Relaxed structures: Nb3AsSe3

In Nb3AsSe3, one As atom in 4 was replaced by Sn, Sb or Pb. All runs used one cell of 28 atoms, in which the atoms and the lattice relaxed.

Nb3AsSe3 (P63/m), relaxed in r2SCAN (VASP):
{"group": "P6_3/m", "cell": {"a": 9.969, "c": 3.535}, "sites": [["As", "2c", "1/3", "2/3", 0.25], ["Nb", "6h", 0.1178, 0.6254, 0.75], ["Se", "6h", 0.054, 0.3392, 0.75]]}

Nb3AsSe3 (P63/m), relaxed in PBEsol (VASP):
{"group": "P6_3/m", "cell": {"a": 9.92, "c": 3.466}, "sites": [["As", "2d", "1/3", "2/3", 0.75], ["Nb", "6h", 0.1193, 0.4924, 0.25], ["Se", "6h", 0.0573, 0.716, 0.25]]}

Sn substituting for As in Nb3AsSe3 (P63/m), 1 in 4, relaxed in r2SCAN (VASP):
{"group": "P-6", "cell": {"a": 10.027, "c": 7.119}, "sites": [["As", "1a", 0, 0, 0], ["As", "2h", "1/3", "2/3", 0.2521], ["Nb", "3j", 0.1645, 0.7115, 0], ["Nb", "3k", 0.1609, 0.7085, 0.5], ["Nb", "6l", 0.0393, 0.2235, 0.2406], ["Se", "3j", 0.0032, 0.3953, 0], ["Se", "3k", 0.0061, 0.3895, 0.5], ["Se", "6l", 0.3209, 0.2789, 0.2477], ["Sn", "1b", 0, 0, 0.5]]}

Sn substituting for As in Nb3AsSe3 (P63/m), 1 in 4, relaxed in PBEsol (VASP):
{"group": "P-6", "cell": {"a": 9.969, "c": 6.995}, "sites": [["As", "1b", 0, 0, 0.5], ["As", "2h", "1/3", "2/3", 0.248], ["Nb", "3j", 0.1614, 0.4538, 0], ["Nb", "3k", 0.1648, 0.4547, 0.5], ["Nb", "6l", 0.0371, 0.8151, 0.2602], ["Se", "3j", 0.0077, 0.6152, 0], ["Se", "3k", 0.0054, 0.6067, 0.5], ["Se", "6l", 0.3185, 0.0424, 0.2521], ["Sn", "1a", 0, 0, 0]]}

Sb substituting for As in Nb3AsSe3 (P63/m), 1 in 4, relaxed in r2SCAN (VASP):
{"group": "P-6", "cell": {"a": 10.003, "c": 7.154}, "sites": [["As", "1b", 0, 0, 0.5], ["As", "2h", "1/3", "2/3", 0.2485], ["Nb", "3j", 0.1605, 0.453, 0], ["Nb", "3k", 0.1637, 0.4513, 0.5], ["Nb", "6l", 0.0404, 0.8177, 0.2606], ["Sb", "1a", 0, 0, 0], ["Se", "3j", 0.0064, 0.6184, 0], ["Se", "3k", 0.0024, 0.6085, 0.5], ["Se", "6l", 0.3237, 0.0431, 0.2526]]}

Sb substituting for As in Nb3AsSe3 (P63/m), 1 in 4, relaxed in PBEsol (VASP):
{"group": "P-6", "cell": {"a": 9.941, "c": 7.033}, "sites": [["As", "1a", 0, 0, 0], ["As", "2i", "2/3", "1/3", 0.2516], ["Nb", "3j", 0.4534, 0.1642, 0], ["Nb", "3k", 0.454, 0.1605, 0.5], ["Nb", "6l", 0.2207, 0.1827, 0.2379], ["Sb", "1b", 0, 0, 0.5], ["Se", "3j", 0.3977, 0.393, 0], ["Se", "3k", 0.3907, 0.3827, 0.5], ["Se", "6l", 0.0437, 0.3214, 0.2474]]}

Pb substituting for As in Nb3AsSe3 (P63/m), 1 in 4, relaxed in r2SCAN (VASP):
{"group": "P-6", "cell": {"a": 10.043, "c": 7.135}, "sites": [["As", "1a", 0, 0, 0], ["As", "2h", "1/3", "2/3", 0.2525], ["Nb", "3j", 0.166, 0.7133, 0], ["Nb", "3k", 0.1616, 0.7088, 0.5], ["Nb", "6l", 0.0392, 0.2261, 0.2379], ["Pb", "1b", 0, 0, 0.5], ["Se", "3j", 0.0021, 0.3969, 0], ["Se", "3k", 0.0061, 0.3899, 0.5], ["Se", "6l", 0.3197, 0.2793, 0.2471]]}

Pb substituting for As in Nb3AsSe3 (P63/m), 1 in 4, relaxed in PBEsol (VASP):
{"group": "P-6", "cell": {"a": 9.98, "c": 7.02}, "sites": [["As", "1a", 0, 0, 0], ["As", "2h", "1/3", "2/3", 0.2524], ["Nb", "3j", 0.1664, 0.7115, 0], ["Nb", "3k", 0.162, 0.7078, 0.5], ["Nb", "6l", 0.0366, 0.2241, 0.2368], ["Pb", "1b", 0, 0, 0.5], ["Se", "3j", 0.0046, 0.4005, 0], ["Se", "3k", 0.0076, 0.3927, 0.5], ["Se", "6l", 0.3174, 0.2767, 0.2471]]}
